Relaxed surfaces of CoRhBi3 (Cmmm)

Miller indices refer to the conventional cell with roughly a = 9.5 Å, b = 13.2 Å, c = 3.5 Å. A slab's termination, or an adsorbate's site, needn't be the most stable one. Unless it was free, the lattice is the bulk crystal's, which may come from another functional.

A (010) slab (12 Bi, 4 Co and 4 Rh atoms), relaxed in LDA:
20
Lattice="3.4975 0 0 0 9.6055 0 0 0 24.8642" pbc="T T F"
Bi 0 4.803 7.254
Bi 1.749 1.569 7.54
Bi 1.749 8.037 7.54
Co 0 0 9.13
Rh 0 2.826 9.202
Co 1.749 4.803 9.199
Rh 0 6.78 9.202
Bi 1.749 1.562 10.815
Bi 1.749 8.044 10.815
Bi 0 4.803 11.141
Bi 0 0 13.723
Bi 1.749 3.241 14.049
Bi 1.749 6.364 14.049
Co 1.749 0 15.665
Rh 0 1.977 15.662
Co 0 4.803 15.735
Rh 0 7.629 15.662
Bi 1.749 3.234 17.324
Bi 1.749 6.371 17.324
Bi 0 0 17.611
